Relaxed surfaces of Ti2CuPd2 (Cmcm)

Miller indices refer to the conventional cell with roughly a = 14.1 Å, b = 4.6 Å, c = 4.5 Å. A slab's termination, or an adsorbate's site, needn't be the most stable one. Unless it was free, the lattice is the bulk crystal's, which may come from another functional.

A (100) slab (4 Cu, 8 Pd and 8 Ti atoms, net moment 3.6 μB), relaxed in r2SCAN:
20
Lattice="4.5794 0 0 0 4.5931 0 0 0 27.2178" pbc="T T F"
Pd 3.435 1.172 7.338
Pd 1.145 3.421 7.338
Ti 1.145 1.124 8.621
Ti 3.435 3.469 8.621
Cu 3.435 1.237 10.092
Cu 1.145 3.356 10.092
Ti 1.145 1.107 11.511
Ti 3.435 3.486 11.511
Pd 3.435 1.202 12.779
Pd 1.145 3.391 12.779
Pd 1.145 1.094 14.439
Pd 3.435 3.499 14.439
Ti 3.435 1.189 15.707
Ti 1.145 3.404 15.707
Cu 1.145 1.06 17.126
Cu 3.435 3.533 17.126
Ti 3.435 1.173 18.597
Ti 1.145 3.421 18.597
Pd 1.145 1.125 19.88
Pd 3.435 3.468 19.88

A (001) slab (6 Cu, 12 Pd and 12 Ti atoms, net moment 3.8 μB), relaxed in r2SCAN:
30
Lattice="4.5931 0 0 2.2965 7.1015 0 0 0 26.1485" pbc="T T F"
Ti 3.442 1.475 7.403
Pd 1.146 2.682 7.378
Pd 3.442 4.42 7.378
Ti 5.738 5.626 7.403
Cu 1.145 0 7.558
Cu 3.44 0 9.572
Ti 1.145 1.496 9.639
Pd 3.441 2.712 9.635
Pd 5.738 4.39 9.635
Ti 3.441 5.606 9.639
Cu 1.148 0 11.943
Ti 3.444 1.47 11.921
Pd 1.147 2.708 11.936
Pd 3.444 4.394 11.936
Ti 5.74 5.632 11.921
Cu 3.445 0 14.206
Ti 1.149 1.47 14.227
Pd 3.446 2.708 14.212
Pd 5.742 4.394 14.212
Ti 3.446 5.632 14.227
Ti 3.448 1.496 16.509
Pd 1.152 2.712 16.513
Pd 3.448 4.39 16.513
Ti 5.745 5.606 16.509
Cu 1.153 0 16.577
Cu 3.448 0 18.59
Ti 1.151 1.475 18.745
Ti 3.448 5.626 18.745
Pd 3.447 2.682 18.771
Pd 5.744 4.42 18.771

A (110) slab (6 Cu, 12 Pd and 12 Ti atoms, net moment 2.7 μB), relaxed in r2SCAN:
30
Lattice="4.5794 0 0 0 7.4636 0 0 0 27.1908" pbc="T T F"
Pd 3.435 1.511 7.479
Ti 1.145 0.289 7.764
Cu 3.435 6.471 8.383
Ti 1.145 4.992 8.609
Pd 3.435 3.875 8.987
Pd 1.145 2.239 9.371
Ti 3.435 1.086 9.915
Cu 1.145 7.077 10.241
Ti 3.435 5.702 10.824
Pd 1.145 4.508 11.1
Pd 3.435 2.956 11.708
Ti 1.145 1.758 12
Cu 3.435 0.396 12.625
Ti 1.145 6.402 12.928
Pd 3.435 5.254 13.394
Pd 1.145 3.623 13.797
Ti 3.435 2.475 14.263
Cu 1.145 1.017 14.566
Ti 3.435 7.119 15.19
Pd 1.145 5.921 15.482
Pd 3.435 4.369 16.09
Ti 1.145 3.175 16.367
Cu 3.435 1.8 16.95
Ti 1.145 0.328 17.276
Pd 3.435 6.638 17.819
Pd 1.145 5.002 18.204
Ti 3.435 3.885 18.582
Cu 1.145 2.406 18.808
Ti 3.435 1.125 19.427
Pd 1.145 7.365 19.712
